Crystal record: CsLiMgO2 (C2/m)

CsLiMgO2 was derived from KLiMgO2 (C2/m; itself a constructed crystal) by replacing K by Cs.

Method
HSE06: hybrid DFT (our DFT code), gave the structure
r2SCAN: meta-GGA DFT (our DFT code), relaxed for itself
MACE-MPA-0: machine-learned potential, relaxed for itself
LAK: meta-GGA DFT (VASP), at the HSE06 geometry

Computing times, on virtual CPUs of a shared AMD EPYC server
Method | k-points | One run
HSE06 (our DFT code) | 10×10×10 | 51 s on 16 CPUs
HSE06 (VASP) | 5×5×5 | not given
r2SCAN (our DFT code) | 10×10×10 | 3.1 min on 1 CPU
LAK (VASP) | 10×10×10 | not given
SCAN+rVV10 (VASP) | 10×10×10 | not given
DD-RSH-CAM (VASP) | 5×5×5 | not given
HSE06+BSE (VASP) | 7×7×7 | not given
MACE-MPA-0 | n/a | under 1 s on 1 CPU
One run is the wall time to compute the 10-atom cell from scratch, at fixed geometry with those k-points, plus any analysis of its bands, orbitals and charges, which differs between methods. One run of DD-RSH-CAM (VASP) leaves out the run for its permittivity. Semilocal runs correct the energies, forces and stresses of HSE06 (VASP) for a coarse k-mesh, and a single run's time leaves them out. The time of a method with +BSE in its name includes its semilocal bands and screening, but not the run whose gap it borrows.

Structure
The crystal is monoclinic, C2/m (No. 12), with a = 10.914 Å, b = 3.478 Å, c = 8.910 Å, β = 114.4°. Its sites are Li 4i (0.3322, 0, 0.540); O 4i (0.1503, 0, 0.546), 4i (0.4846, 0, 0.239); Mg 4i (0.0256, 0, 0.659); Cs 4i (0.1730, 0, 0.143).

Properties
Band gap (eV): HSE06 gives 5.02, r2SCAN gives 4.33, LAK gives 4.38
Formation energy (eV/atom): HSE06 gives −1.914, r2SCAN gives −2.076, MACE-MPA-0 gives −1.999
Volume per atom (Å³): HSE06 gives 15.40, r2SCAN gives 15.31, MACE-MPA-0 gives 16.11
Highest TO phonon at Γ (cm⁻¹): MACE-MPA-0 gives 547

In HSE06 the gap is indirect; the conduction edge is mainly Cs s and O s. The hybrid DD-RSH-CAM in the program VASP disagrees on the band gap, giving 6.82 eV. Excitons were added by the Bethe-Salpeter equation (HSE06+BSE, in VASP), on PBEsol bands moved rigidly to the gap of HSE06. In tests, such excitons' binding energies lay up to 35% above those of published calculations. The ions are held still. In a polar crystal their screening weakens the real binding, at times severalfold if it is well under 1 eV. The equation's k-mesh and limited bands can put its refractive index 5% off, or 10% near the absorption edge. HSE06's gap is often 1 to 3 eV too narrow in a wide-gap crystal, and about 1 eV in a thin film, which puts the excitons too low by as much, and an index up to 15% too high. In HSE06+BSE, the lowest direct exciton's binding energy is 0.48 eV, the lowest bright exciton's energy is 4.60 eV and the mean refractive index at 589 nm is 1.91. The binding energy counts from the smallest direct gap, and that exciton is dark or weak.

Stability
At 0 K, PBEsol in our DFT code finds almost no stiffness against one strain.